Relaxed structures from a DFT study of these cases:
- the reaction AcOH → OAc* + H* (by O-H scission; AcOH = acetic acid) on a disordered RuO2 layer on Ru(0001), with 3.8 OH per nm² (a model of ruthenium's native oxide)
- the reaction OH* + AcOH → OAc* + H2O (AcOH = acetic acid) on a disordered RuO2 layer on Ru(0001), with 3.8 OH per nm² (a model of ruthenium's native oxide)
- acetic acid adsorbed on a disordered RuO2 layer on Ru(0001), with 3.8 OH per nm² (a model of ruthenium's native oxide)

They can include metastable forms and reference structures, such as a clean host or a free molecule. Learned potentials proposed many of the starting structures, and made any amorphous part.

A slab (C2H10O37Ru91, net moment 4 μB), relaxed in r2SCAN+rVV10 with the first 25 atoms held:
140
Lattice="13.485 0 0 -6.7425 11.6784 0 0 0 27.5" pbc="T T F"
Ru 1.348 0.779 6
Ru 4.045 0.779 6
Ru 6.742 0.779 6
Ru 9.44 0.779 6
Ru 12.136 0.779 6
Ru 0 3.114 6
Ru 2.697 3.114 6
Ru 5.394 3.114 6
Ru 8.091 3.114 6
Ru 10.788 3.114 6
Ru -1.348 5.45 6
Ru 1.348 5.45 6
Ru 4.045 5.45 6
Ru 6.742 5.45 6
Ru 9.44 5.45 6
Ru -2.697 7.786 6
Ru 0 7.786 6
Ru 2.697 7.786 6
Ru 5.394 7.786 6
Ru 8.091 7.786 6
Ru -4.045 10.121 6
Ru -1.348 10.121 6
Ru 1.348 10.121 6
Ru 4.045 10.121 6
Ru 6.742 10.121 6
Ru 5.389 1.562 8.028
Ru 1.343 3.898 8.03
Ru 9.421 3.87 8.026
Ru -2.676 6.225 8.02
Ru -0.021 6.242 8.036
Ru 2.724 6.237 8.048
Ru 8.084 6.244 8.028
Ru -4.043 8.547 8.042
Ru -1.35 8.568 8.047
Ru 1.351 8.567 8.037
Ru 6.746 8.555 8.016
Ru -5.372 10.918 8.033
Ru -2.706 10.891 8.038
Ru 0.012 1.538 8.069
Ru 10.774 1.539 8.077
Ru 2.67 1.565 8.073
Ru 8.1 1.553 8.087
Ru -1.359 3.893 8.059
Ru 4.044 3.897 8.055
Ru 6.751 3.866 8.053
Ru 5.395 6.223 8.056
Ru 4.072 8.594 8.07
Ru -0.004 10.896 8.062
Ru 2.712 10.885 8.099
Ru 5.389 10.914 8.064
Ru 9.436 5.422 10.011
Ru 1.34 5.525 10.026
Ru 6.822 10.245 10.043
Ru 6.675 0.751 10.114
Ru 4.042 0.872 10.111
Ru 5.391 3.085 10.118
Ru 10.743 3.089 10.063
Ru -0.027 3.187 10.077
Ru 2.615 3.172 10.142
Ru 6.763 5.411 10.071
Ru 4.086 5.466 10.146
Ru -2.698 7.727 10.088
Ru -0.023 7.796 10.112
Ru 2.769 7.792 10.099
Ru 8.158 7.779 10.126
Ru 1.245 10.025 10.146
Ru -3.985 10.057 10.106
Ru -1.306 10.125 10.15
Ru 1.31 0.83 10.237
Ru 12.171 0.814 10.159
Ru 9.431 0.855 10.238
Ru 8.111 3.026 10.202
Ru -1.31 5.438 10.177
Ru 5.416 7.705 10.153
Ru 4.247 10.069 10.279
O 2.596 10.749 11.393
O -0.624 4.228 11.79
O -2.757 9.828 11.834
O 9.496 5.081 11.907
O 6.525 0.541 12.033
O 4.018 1.321 11.991
O 8.97 2.111 11.964
O 6.718 5.144 12.03
O 1.152 6.062 11.987
O 2.273 3.451 12.102
O 5.593 7.498 12.094
O 2.95 7.927 12.081
O 11.975 1.178 12.175
O 8.425 7.651 12.158
Ru 6.815 8.97 12.236
O 5.097 10.034 12.22
O 1.344 1.046 12.26
Ru 6.571 11.405 12.341
Ru -3.883 11.51 12.345
Ru 4.153 3.258 12.372
O 4.095 5.297 12.359
Ru 7.029 2.32 12.685
Ru -2.181 5.462 12.717
Ru -0.318 7.463 12.675
Ru -3.029 7.976 12.652
Ru 1.663 9.342 12.663
Ru -0.835 10.388 12.766
O -5.375 10.269 12.884
Ru 8.153 5.831 13.134
Ru 0.85 4.522 13.153
Ru 2.609 6.418 13.255
Ru 5.7 6.084 13.405
O 10.99 3.704 13.483
O 5.404 2.688 13.625
O -1.467 8.66 13.61
O 7.973 3.908 13.664
O -0.561 5.805 13.786
O -3.461 6.443 13.815
O 1.248 7.815 13.826
O 0.741 10.538 13.778
Ru 12.072 2.055 13.855
O -2.434 11.244 13.86
Ru 9.441 2.725 14.049
H 4.585 0.46 14.119
O 0.126 2.99 14.073
O 13.016 0.285 14.349
H 7.94 0.575 14.288
O 7.818 1.544 14.392
O 7.179 6.861 14.392
O 4.199 6.991 14.446
O 2.269 4.867 14.599
H 5.522 3.86 14.705
H 5.604 11.427 14.797
O 10.726 1.45 14.884
O 5.651 4.781 15.04
H 4.144 6.548 15.305
H 1.829 5.168 15.406
H 6.531 4.74 15.524
O 9.698 3.504 15.856
O 7.777 4.555 16.453
C 8.966 4.291 16.591
H -3.177 5.757 17.308
C 9.766 4.901 17.715
H 10.496 4.195 18.104
H 9.096 5.247 18.498

A slab (H6O35Ru91, net moment 3.2 μB), relaxed in r2SCAN+rVV10 with the first 25 atoms held:
132
Lattice="13.485 0 0 -6.7425 11.6784 0 0 0 27.5" pbc="T T F"
Ru 1.348 0.779 6
Ru 4.045 0.779 6
Ru 6.742 0.779 6
Ru 9.44 0.779 6
Ru 12.136 0.779 6
Ru 0 3.114 6
Ru 2.697 3.114 6
Ru 5.394 3.114 6
Ru 8.091 3.114 6
Ru 10.788 3.114 6
Ru -1.348 5.45 6
Ru 1.348 5.45 6
Ru 4.045 5.45 6
Ru 6.742 5.45 6
Ru 9.44 5.45 6
Ru -2.697 7.786 6
Ru 0 7.786 6
Ru 2.697 7.786 6
Ru 5.394 7.786 6
Ru 8.091 7.786 6
Ru -4.045 10.121 6
Ru -1.348 10.121 6
Ru 1.348 10.121 6
Ru 4.045 10.121 6
Ru 6.742 10.121 6
Ru 5.386 1.561 8.03
Ru 1.338 3.899 8.026
Ru 4.034 3.901 8.04
Ru 9.433 3.879 8.014
Ru -2.68 6.225 8.022
Ru -0.018 6.245 8.034
Ru -4.043 8.545 8.041
Ru 1.354 8.567 8.037
Ru 6.743 8.558 8.016
Ru -5.371 10.917 8.036
Ru -2.7 10.889 8.038
Ru 0.006 1.536 8.07
Ru 8.098 1.548 8.067
Ru 10.782 1.544 8.074
Ru 2.665 1.565 8.074
Ru -1.36 3.895 8.058
Ru 6.745 3.881 8.061
Ru 2.73 6.236 8.053
Ru 5.41 6.207 8.073
Ru 8.074 6.238 8.054
Ru -1.346 8.57 8.051
Ru 4.072 8.59 8.065
Ru 0 10.893 8.06
Ru 2.714 10.888 8.102
Ru 5.394 10.913 8.067
Ru 9.438 5.42 10.033
Ru 1.345 5.528 10.029
Ru 6.683 0.755 10.113
Ru 4.034 0.872 10.1
Ru 5.386 3.089 10.106
Ru 8.096 3.059 10.116
Ru 10.742 3.093 10.059
Ru -0.032 3.19 10.076
Ru 2.601 3.17 10.137
Ru 6.774 5.359 10.147
Ru -2.688 7.738 10.088
Ru 5.43 7.696 10.14
Ru -0.016 7.798 10.114
Ru 2.776 7.793 10.1
Ru 8.166 7.783 10.126
Ru 1.252 10.028 10.149
Ru -3.988 10.064 10.102
Ru 6.829 10.25 10.06
Ru 1.307 0.833 10.23
Ru 12.165 0.81 10.186
Ru 9.432 0.851 10.202
Ru -1.301 5.439 10.166
Ru 4.102 5.454 10.159
Ru -1.299 10.128 10.157
Ru 4.259 10.05 10.281
O 2.613 10.77 11.384
O -0.581 4.28 11.769
O -2.714 9.893 11.819
O 6.573 0.574 12.038
O 3.989 1.314 11.975
O 8.869 2.186 11.952
O 9.501 5.129 11.951
O 1.191 6.102 11.996
O 5.699 7.392 12.04
O 2.242 3.478 12.106
O 8.462 7.663 12.121
O 2.993 7.967 12.072
O 11.895 1.097 12.207
Ru 6.826 8.926 12.247
O 5.087 9.96 12.226
O 1.299 1.025 12.263
Ru 4.114 3.276 12.343
O 6.883 4.802 12.284
Ru -3.912 11.509 12.341
O 4.159 5.293 12.399
Ru 6.529 11.356 12.37
Ru 6.849 2.472 12.46
Ru -2.992 8.048 12.631
Ru -2.151 5.516 12.708
Ru -0.271 7.508 12.68
Ru 1.699 9.381 12.673
Ru -0.8 10.444 12.787
O -5.393 10.261 12.918
Ru 0.866 4.565 13.151
O 10.988 3.683 13.276
Ru 8.248 5.877 13.251
Ru 2.667 6.456 13.251
Ru 5.79 5.991 13.482
O 5.33 2.748 13.562
O -1.431 8.712 13.595
Ru 12.063 2.109 13.806
Ru 9.312 2.799 13.769
O -0.541 5.842 13.783
O -3.39 6.55 13.817
O 1.305 7.838 13.823
O 0.769 10.569 13.797
O -2.443 11.269 13.862
O 0.123 3.031 14.043
H 4.553 0.488 14.132
H 7.744 0.782 14.135
O 7.648 1.753 14.234
O 8.434 4.304 14.333
O 7.136 7.065 14.309
O 12.905 0.307 14.371
O 4.281 6.996 14.413
O 2.275 4.922 14.603
H 0.254 0.448 14.84
O 10.558 1.955 14.881
H 6.383 4.175 15.013
O 5.67 4.833 14.986
H 4.227 6.627 15.307
H 1.845 5.249 15.405

A slab (C2H10O37Ru91, net moment 3.8 μB), relaxed in r2SCAN+rVV10 with the first 25 atoms held:
140
Lattice="13.485 0 0 -6.7425 11.6784 0 0 0 27.5" pbc="T T F"
Ru 1.348 0.779 6
Ru 4.045 0.779 6
Ru 6.742 0.779 6
Ru 9.44 0.779 6
Ru 12.136 0.779 6
Ru 0 3.114 6
Ru 2.697 3.114 6
Ru 5.394 3.114 6
Ru 8.091 3.114 6
Ru 10.788 3.114 6
Ru -1.348 5.45 6
Ru 1.348 5.45 6
Ru 4.045 5.45 6
Ru 6.742 5.45 6
Ru 9.44 5.45 6
Ru -2.697 7.786 6
Ru 0 7.786 6
Ru 2.697 7.786 6
Ru 5.394 7.786 6
Ru 8.091 7.786 6
Ru -4.045 10.121 6
Ru -1.348 10.121 6
Ru 1.348 10.121 6
Ru 4.045 10.121 6
Ru 6.742 10.121 6
Ru 5.383 1.561 8.031
Ru 1.338 3.898 8.027
Ru 4.035 3.903 8.04
Ru 9.432 3.88 8.011
Ru -2.68 6.225 8.021
Ru -0.018 6.241 8.033
Ru -4.042 8.546 8.037
Ru -1.347 8.567 8.046
Ru 1.354 8.57 8.042
Ru 6.743 8.561 8.015
Ru -5.382 10.915 8.042
Ru -2.703 10.892 8.035
Ru 0.008 1.539 8.07
Ru 8.099 1.547 8.063
Ru 10.781 1.544 8.075
Ru 2.667 1.563 8.071
Ru -1.36 3.897 8.057
Ru 6.743 3.883 8.061
Ru 2.729 6.236 8.053
Ru 5.409 6.211 8.075
Ru 8.073 6.237 8.051
Ru 4.072 8.59 8.064
Ru 0.003 10.891 8.063
Ru 2.712 10.888 8.115
Ru 5.395 10.914 8.066
Ru 9.441 5.422 10.033
Ru 1.345 5.527 10.029
Ru 6.685 0.755 10.108
Ru 4.032 0.873 10.111
Ru 5.391 3.09 10.105
Ru 8.088 3.058 10.11
Ru 10.739 3.095 10.058
Ru -0.034 3.189 10.075
Ru 2.603 3.164 10.136
Ru 6.774 5.365 10.146
Ru -2.688 7.741 10.084
Ru 5.435 7.711 10.135
Ru -0.012 7.797 10.111
Ru 2.777 7.791 10.101
Ru 8.168 7.785 10.116
Ru -4 10.075 10.097
Ru -1.31 10.123 10.147
Ru 6.814 10.226 10.07
Ru 1.31 0.82 10.227
Ru 12.167 0.818 10.176
Ru 9.429 0.859 10.201
Ru -1.302 5.439 10.173
Ru 4.103 5.462 10.162
Ru 1.236 10.019 10.179
Ru 4.214 10.066 10.244
O 2.61 10.794 11.37
O -0.587 4.289 11.773
O -2.702 9.882 11.817
O 6.584 0.583 12.029
O 4.003 1.334 11.98
O 8.889 2.195 11.953
O 9.52 5.119 11.951
O 1.202 6.108 11.995
O 5.739 7.415 12.042
O 2.245 3.492 12.1
O 8.491 7.68 12.11
O 2.982 7.983 12.063
O 11.948 1.142 12.196
O 1.338 1.029 12.264
Ru 4.117 3.295 12.337
O 6.891 4.809 12.279
Ru 6.893 8.919 12.284
O 5.106 9.991 12.273
O 4.167 5.313 12.393
Ru 6.596 11.416 12.397
Ru -3.877 11.507 12.35
Ru 6.858 2.485 12.454
Ru -2.979 8.041 12.631
Ru -2.136 5.511 12.716
Ru -0.257 7.526 12.666
Ru -0.817 10.432 12.748
Ru 1.711 9.422 12.77
O -5.343 10.279 12.945
H 4.432 9.937 13.067
Ru 0.867 4.571 13.15
Ru 8.265 5.873 13.246
Ru 2.675 6.47 13.249
O 11.007 3.691 13.333
Ru 5.802 6.004 13.475
O 5.342 2.774 13.551
O -1.421 8.713 13.592
Ru 12.081 2.1 13.83
Ru 9.322 2.794 13.777
O -0.529 5.855 13.786
O -3.381 6.546 13.82
O 1.293 7.848 13.846
O 0.678 10.6 13.843
O -2.428 11.27 13.855
O 0.122 3.043 14.039
O 3.336 9.963 13.974
H 4.572 0.487 14.126
H 7.729 0.78 14.114
O 7.65 1.752 14.225
O 12.94 0.331 14.341
O 8.437 4.3 14.335
O 7.152 7.08 14.294
O 4.294 7.001 14.423
O 2.293 4.919 14.587
H 5.599 11.383 14.844
O 10.542 1.911 14.881
H 6.412 4.21 15.025
O 5.681 4.848 14.981
H 4.252 6.591 15.3
C 3.568 9.995 15.271
H 1.87 5.222 15.402
O 4.656 10.38 15.685
H 2.089 8.592 15.907
H 1.637 10.265 16.101
C 2.474 9.571 16.195
H 2.842 9.565 17.216

A slab (H6O35Ru91, net moment 3.9 μB), relaxed in r2SCAN+rVV10 with the first 25 atoms held:
132
Lattice="13.485 0 0 -6.7425 11.6784 0 0 0 27.5" pbc="T T F"
Ru 1.348 0.779 6
Ru 4.045 0.779 6
Ru 6.742 0.779 6
Ru 9.439 0.779 6
Ru 12.136 0.779 6
Ru 0 3.114 6
Ru 2.697 3.114 6
Ru 5.394 3.114 6
Ru 8.091 3.114 6
Ru 10.788 3.114 6
Ru -1.349 5.45 6
Ru 1.348 5.45 6
Ru 4.045 5.45 6
Ru 6.742 5.45 6
Ru 9.439 5.45 6
Ru -2.697 7.786 6
Ru 0 7.786 6
Ru 2.697 7.786 6
Ru 5.394 7.786 6
Ru 8.091 7.786 6
Ru -4.046 10.121 6
Ru -1.349 10.121 6
Ru 1.348 10.121 6
Ru 4.045 10.121 6
Ru 6.742 10.121 6
Ru 5.386 1.56 8.03
Ru 1.338 3.899 8.026
Ru 4.035 3.901 8.041
Ru 9.432 3.879 8.013
Ru -2.68 6.225 8.022
Ru -0.018 6.244 8.034
Ru -4.043 8.545 8.04
Ru -1.345 8.569 8.05
Ru 1.354 8.568 8.036
Ru 6.744 8.559 8.016
Ru -5.374 10.916 8.038
Ru -2.701 10.889 8.039
Ru 0.006 1.537 8.069
Ru 8.098 1.547 8.066
Ru 10.782 1.544 8.072
Ru 2.667 1.565 8.073
Ru -1.36 3.895 8.057
Ru 6.745 3.882 8.062
Ru 2.73 6.236 8.053
Ru 5.411 6.208 8.074
Ru 8.074 6.237 8.054
Ru 4.073 8.59 8.066
Ru -0.001 10.893 8.06
Ru 2.714 10.888 8.103
Ru 5.393 10.914 8.069
Ru 9.44 5.419 10.035
Ru 1.346 5.527 10.029
Ru 6.684 0.755 10.112
Ru 4.034 0.871 10.102
Ru 5.386 3.088 10.107
Ru 8.092 3.058 10.113
Ru 10.741 3.093 10.057
Ru -0.032 3.189 10.075
Ru 2.602 3.168 10.136
Ru 6.774 5.36 10.147
Ru -2.687 7.739 10.086
Ru 5.431 7.697 10.144
Ru -0.015 7.797 10.114
Ru 2.777 7.793 10.1
Ru 8.167 7.781 10.126
Ru 1.25 10.029 10.148
Ru -3.992 10.065 10.103
Ru 6.824 10.251 10.063
Ru 1.309 0.829 10.223
Ru 12.165 0.811 10.182
Ru 9.433 0.851 10.201
Ru -1.302 5.44 10.168
Ru 4.102 5.455 10.159
Ru -1.301 10.126 10.156
Ru 4.256 10.052 10.284
O 2.61 10.768 11.385
O -0.59 4.275 11.769
O -2.713 9.892 11.819
O 6.574 0.574 12.038
O 3.989 1.31 11.977
O 8.88 2.189 11.953
O 9.507 5.118 11.952
O 1.194 6.09 11.997
O 5.699 7.39 12.044
O 2.241 3.472 12.103
O 8.462 7.662 12.122
O 2.991 7.96 12.072
O 11.893 1.112 12.203
Ru 6.824 8.927 12.244
O 5.082 9.96 12.234
O 1.297 1.019 12.258
Ru 4.112 3.271 12.344
O 6.885 4.803 12.282
Ru -3.916 11.506 12.345
O 4.159 5.289 12.4
Ru 6.525 11.362 12.377
Ru 6.854 2.473 12.457
Ru -2.988 8.045 12.628
Ru -2.15 5.511 12.71
Ru -0.268 7.495 12.676
Ru 1.695 9.373 12.668
Ru -0.799 10.448 12.79
O -5.4 10.262 12.909
Ru 0.861 4.553 13.152
O 10.998 3.686 13.314
Ru 8.252 5.873 13.251
Ru 2.67 6.451 13.252
Ru 5.792 5.988 13.484
O 5.335 2.749 13.556
O -1.424 8.707 13.587
Ru 12.063 2.097 13.816
Ru 9.314 2.794 13.776
O -0.538 5.836 13.786
O -3.389 6.549 13.815
O 1.305 7.832 13.82
O 0.771 10.564 13.797
O -2.448 11.257 13.861
O 0.116 3.02 14.031
H 7.742 0.778 14.125
H 4.536 0.471 14.155
O 7.647 1.748 14.23
O 8.431 4.297 14.339
O 7.137 7.058 14.314
O 12.896 0.295 14.382
O 4.283 6.989 14.423
O 2.275 4.912 14.598
H 5.48 11.426 14.808
O 10.541 1.921 14.887
H 6.394 4.18 15.021
O 5.67 4.826 14.985
H 4.228 6.596 15.306
H 1.849 5.23 15.405

A slab (C2H8O36Ru91, net moment 4.7 μB), relaxed in r2SCAN+rVV10 with the first 25 atoms held:
137
Lattice="13.485 0 0 -6.7425 11.6784 0 0 0 27.5" pbc="T T F"
Ru 1.348 0.779 6
Ru 4.045 0.779 6
Ru 6.742 0.779 6
Ru 9.439 0.779 6
Ru 12.136 0.779 6
Ru 0 3.114 6
Ru 2.697 3.114 6
Ru 5.394 3.114 6
Ru 8.091 3.114 6
Ru 10.788 3.114 6
Ru -1.349 5.45 6
Ru 1.348 5.45 6
Ru 4.045 5.45 6
Ru 6.742 5.45 6
Ru 9.439 5.45 6
Ru -2.697 7.786 6
Ru 0 7.786 6
Ru 2.697 7.786 6
Ru 5.394 7.786 6
Ru 8.091 7.786 6
Ru -4.046 10.121 6
Ru -1.349 10.121 6
Ru 1.348 10.121 6
Ru 4.045 10.121 6
Ru 6.742 10.121 6
Ru 5.379 1.561 8.043
Ru 8.099 1.554 8.047
Ru 1.346 3.897 8.034
Ru 9.441 3.888 7.997
Ru -2.681 6.228 8.027
Ru -0.022 6.24 8.037
Ru 8.081 6.245 8.045
Ru -1.356 8.565 8.046
Ru 1.352 8.561 8.034
Ru 6.741 8.558 8.024
Ru -5.375 10.915 8.038
Ru -2.706 10.904 8.041
Ru -0.002 10.884 8.033
Ru 0.005 1.54 8.07
Ru 10.785 1.545 8.067
Ru 2.672 1.578 8.087
Ru -1.362 3.893 8.058
Ru 4.042 3.887 8.053
Ru 6.74 3.889 8.054
Ru 2.726 6.229 8.053
Ru 5.4 6.221 8.067
Ru -4.045 8.549 8.051
Ru 4.074 8.589 8.07
Ru 2.71 10.889 8.096
Ru 5.39 10.918 8.075
Ru 9.433 5.404 10.034
Ru 1.33 5.525 10.034
Ru 6.67 0.731 10.088
Ru 4.016 0.891 10.148
Ru 5.475 3.048 10.137
Ru 8.078 3.091 10.064
Ru 10.718 3.082 10.06
Ru -0.036 3.191 10.075
Ru 6.764 5.396 10.11
Ru -2.703 7.738 10.102
Ru -0.031 7.8 10.104
Ru 2.765 7.79 10.095
Ru 8.149 7.784 10.141
Ru 1.249 10.027 10.124
Ru -3.974 10.068 10.116
Ru -1.298 10.115 10.118
Ru 6.816 10.25 10.064
Ru 1.324 0.828 10.21
Ru 9.452 0.847 10.195
Ru 12.168 0.815 10.19
Ru 2.582 3.169 10.193
Ru -1.313 5.435 10.175
Ru 4.098 5.446 10.163
Ru 5.412 7.693 10.171
Ru 4.245 10.064 10.282
O 2.585 10.763 11.388
O -0.641 4.245 11.781
O -2.831 9.852 11.867
O 6.476 0.366 11.979
O 3.968 1.365 12.034
O 9.177 2.146 12.013
O 9.453 5.059 11.952
O 1.094 6.12 11.99
O 2.154 3.491 12.118
O 6.812 5.029 12.118
O 5.621 7.443 12.111
O 2.931 7.98 12.072
O 1.291 1.024 12.243
O 11.919 1.163 12.225
O 8.356 7.632 12.181
O 5.052 10.003 12.228
Ru 7.097 2.138 12.276
O 4.042 5.363 12.348
Ru 6.781 8.962 12.252
Ru 4.058 3.35 12.364
Ru 6.51 11.391 12.382
Ru -3.919 11.538 12.376
Ru 1.623 9.376 12.645
Ru -2.217 5.49 12.718
Ru -0.382 7.51 12.679
Ru -3.107 8.008 12.657
Ru -0.893 10.324 12.803
O -5.42 10.277 12.906
O 5.702 2.852 13.126
Ru 0.781 4.59 13.175
Ru 8.161 5.835 13.255
Ru 2.551 6.49 13.258
Ru 5.662 6.001 13.419
O 11.009 3.766 13.53
O -1.556 8.644 13.656
O -0.617 5.857 13.807
O -3.483 6.483 13.828
O 1.203 7.858 13.822
O 0.692 10.511 13.811
Ru 12.058 2.109 13.881
Ru 9.366 2.74 13.854
O -2.494 11.25 13.885
H 7.9 0.574 14.142
O 0.114 3.024 14.06
H 4.523 0.463 14.152
O 7.763 1.545 14.172
O 8.299 4.163 14.217
O 12.91 0.298 14.394
O 3.736 3.192 14.442
O 4.177 7.018 14.406
O 7.057 6.817 14.472
O 1.995 5.166 14.751
H 5.502 11.429 14.831
O 10.573 1.865 14.994
O 5.365 4.676 14.999
C 4.502 3.782 15.258
H 1.391 5.657 15.33
H 4.101 6.666 15.303
C 4.376 3.391 16.702
H 3.804 2.473 16.804
H 5.369 3.287 17.138
H 3.86 4.192 17.235

A slab (C2H8O36Ru91, net moment 4.4 μB), relaxed in r2SCAN+rVV10 with the first 25 atoms held:
137
Lattice="13.485 0 0 -6.7425 11.6784 0 0 0 27.5" pbc="T T F"
Ru 1.348 0.779 6
Ru 4.045 0.779 6
Ru 6.742 0.779 6
Ru 9.44 0.779 6
Ru 12.136 0.779 6
Ru 0 3.114 6
Ru 2.697 3.114 6
Ru 5.394 3.114 6
Ru 8.091 3.114 6
Ru 10.788 3.114 6
Ru -1.348 5.45 6
Ru 1.348 5.45 6
Ru 4.045 5.45 6
Ru 6.742 5.45 6
Ru 9.44 5.45 6
Ru -2.697 7.786 6
Ru 0 7.786 6
Ru 2.697 7.786 6
Ru 5.394 7.786 6
Ru 8.091 7.786 6
Ru -4.045 10.121 6
Ru -1.348 10.121 6
Ru 1.348 10.121 6
Ru 4.045 10.121 6
Ru 6.742 10.121 6
Ru 5.379 1.559 8.043
Ru 8.098 1.556 8.048
Ru 1.346 3.897 8.035
Ru 9.44 3.889 7.996
Ru -2.682 6.228 8.027
Ru -0.021 6.24 8.037
Ru 8.082 6.246 8.044
Ru -1.357 8.563 8.045
Ru 1.352 8.56 8.034
Ru 6.741 8.559 8.024
Ru -5.375 10.915 8.038
Ru -2.707 10.904 8.041
Ru -0.002 10.881 8.031
Ru 0.004 1.541 8.07
Ru 10.783 1.546 8.066
Ru 2.671 1.577 8.086
Ru -1.363 3.893 8.058
Ru 4.043 3.887 8.056
Ru 6.742 3.889 8.052
Ru 2.726 6.228 8.053
Ru 5.399 6.222 8.067
Ru -4.045 8.55 8.052
Ru 4.074 8.59 8.072
Ru 2.709 10.891 8.097
Ru 5.389 10.919 8.074
Ru 9.433 5.403 10.035
Ru 1.331 5.525 10.034
Ru 6.664 0.723 10.083
Ru 5.481 3.044 10.133
Ru 8.08 3.096 10.064
Ru 10.715 3.082 10.06
Ru -0.036 3.192 10.076
Ru 6.764 5.401 10.108
Ru -2.704 7.74 10.102
Ru -0.031 7.799 10.103
Ru 2.764 7.79 10.096
Ru 8.148 7.786 10.141
Ru 1.248 10.026 10.125
Ru -3.976 10.069 10.116
Ru -1.299 10.109 10.114
Ru 6.813 10.252 10.063
Ru 1.322 0.829 10.211
Ru 9.448 0.846 10.196
Ru 12.166 0.818 10.19
Ru 4.013 0.892 10.15
Ru 2.582 3.169 10.192
Ru -1.314 5.435 10.177
Ru 4.1 5.448 10.164
Ru 5.412 7.698 10.172
Ru 4.242 10.068 10.284
O 2.58 10.766 11.392
O -0.647 4.244 11.783
O -2.831 9.854 11.87
O 6.423 0.354 11.978
O 3.974 1.374 12.039
O 9.179 2.179 12.038
O 9.455 5.062 11.954
O 1.097 6.116 11.989
O 2.169 3.494 12.119
O 6.811 5.075 12.107
O 5.611 7.463 12.116
O 2.928 7.981 12.074
O 1.295 1.032 12.242
O 11.916 1.172 12.228
O 8.354 7.64 12.183
O 5.053 10.016 12.229
Ru 7.128 2.083 12.267
O 4.05 5.369 12.346
Ru 6.781 8.974 12.254
Ru 4.078 3.355 12.355
Ru 6.511 11.403 12.38
Ru -3.915 11.546 12.377
Ru 1.619 9.374 12.647
Ru -2.216 5.492 12.719
Ru -0.38 7.504 12.68
Ru -3.107 8.009 12.655
Ru -0.899 10.316 12.805
O -5.418 10.288 12.903
O 5.759 2.886 13.084
Ru 0.787 4.583 13.172
Ru 8.164 5.847 13.258
Ru 2.553 6.487 13.258
Ru 5.664 6.02 13.419
O 11.013 3.785 13.568
O -1.556 8.635 13.66
O -0.61 5.852 13.806
O -3.481 6.489 13.829
O 1.202 7.853 13.822
O 0.689 10.51 13.811
Ru 12.055 2.114 13.888
Ru 9.368 2.756 13.883
O -2.503 11.245 13.891
O 0.118 3.019 14.056
H 4.514 0.455 14.166
H 7.922 0.565 14.173
O 7.773 1.534 14.182
O 8.297 4.177 14.227
O 12.906 0.299 14.391
O 3.792 3.172 14.432
O 4.171 7.017 14.414
O 7.061 6.827 14.477
O 2.015 5.141 14.739
H 5.498 11.427 14.824
O 10.579 1.87 15.013
O 5.396 4.682 14.991
C 4.57 3.755 15.245
H 1.42 5.618 15.337
H 4.092 6.652 15.305
H 5.297 2.476 16.748
C 4.539 3.259 16.66
H 3.567 2.828 16.89
H 4.797 4.055 17.355
